Relaxed crystal structures

Sc3Se2 (Pnma), relaxed in r2SCAN:
{"group": "Pnma", "cell": {"a": 10.461, "b": 3.698, "c": 10.328}, "sites": [["Sc", "4c", 0.0446, 0.25, 0.1258], ["Sc", "4c", 0.2109, 0.25, 0.7988], ["Sc", "4c", 0.3761, 0.25, 0.0666], ["Se", "4c", 0.3056, 0.25, 0.5004], ["Se", "4c", 0.4714, 0.25, 0.8224]]}

Y3Te2 (Pnma), relaxed in r2SCAN:
{"group": "Pnma", "cell": {"a": 11.891, "b": 4.149, "c": 11.629}, "sites": [["Y", "4c", 0.043, 0.25, 0.1239], ["Y", "4c", 0.2088, 0.25, 0.7969], ["Y", "4c", 0.3771, 0.25, 0.0678], ["Te", "4c", 0.3041, 0.25, 0.5014], ["Te", "4c", 0.4678, 0.25, 0.8214]]}

Sc3P2 (Pnma), relaxed in r2SCAN:
{"group": "Pnma", "cell": {"a": 6.948, "b": 3.773, "c": 14.422}, "sites": [["Sc", "4c", 0.0082, 0.25, 0.1033], ["Sc", "4c", 0.1625, 0.25, 0.723], ["Sc", "4c", 0.3645, 0.25, 0.9316], ["P", "4c", 0.1273, 0.25, 0.2941], ["P", "4c", 0.2557, 0.25, 0.5421]]}

Sc3P2 (Pnma), relaxed in r2SCAN:
{"group": "Pnma", "cell": {"a": 10.169, "b": 3.724, "c": 10.047}, "sites": [["Sc", "4c", 0.0463, 0.25, 0.1331], ["Sc", "4c", 0.224, 0.25, 0.8006], ["Sc", "4c", 0.3744, 0.25, 0.0621], ["P", "4c", 0.3138, 0.25, 0.4979], ["P", "4c", 0.4886, 0.25, 0.8205]]}

Sc3P2 (Pnma), relaxed in PBEsol:
{"group": "Pnma", "cell": {"a": 10.075, "b": 3.682, "c": 9.91}, "sites": [["Sc", "4c", 0.0464, 0.25, 0.1318], ["Sc", "4c", 0.2235, 0.25, 0.8007], ["Sc", "4c", 0.3755, 0.25, 0.062], ["P", "4c", 0.3132, 0.25, 0.4985], ["P", "4c", 0.4899, 0.25, 0.8185]]}

Sc3Te2 (Pnma), relaxed in r2SCAN:
{"group": "Pnma", "cell": {"a": 11.214, "b": 3.941, "c": 10.802}, "sites": [["Sc", "4c", 0.0391, 0.25, 0.123], ["Sc", "4c", 0.2079, 0.25, 0.7953], ["Sc", "4c", 0.3737, 0.25, 0.071], ["Te", "4c", 0.3047, 0.25, 0.5013], ["Te", "4c", 0.4674, 0.25, 0.8228]]}

Sc3P2 (Pnma), no spin, relaxed in r2SCAN:
{"group": "Pnma", "cell": {"a": 10.14, "b": 3.721, "c": 10.088}, "sites": [["Sc", "4c", 0.0488, 0.25, 0.1333], ["Sc", "4c", 0.2233, 0.25, 0.7999], ["Sc", "4c", 0.3735, 0.25, 0.063], ["P", "4c", 0.3149, 0.25, 0.496], ["P", "4c", 0.4892, 0.25, 0.8202]]}
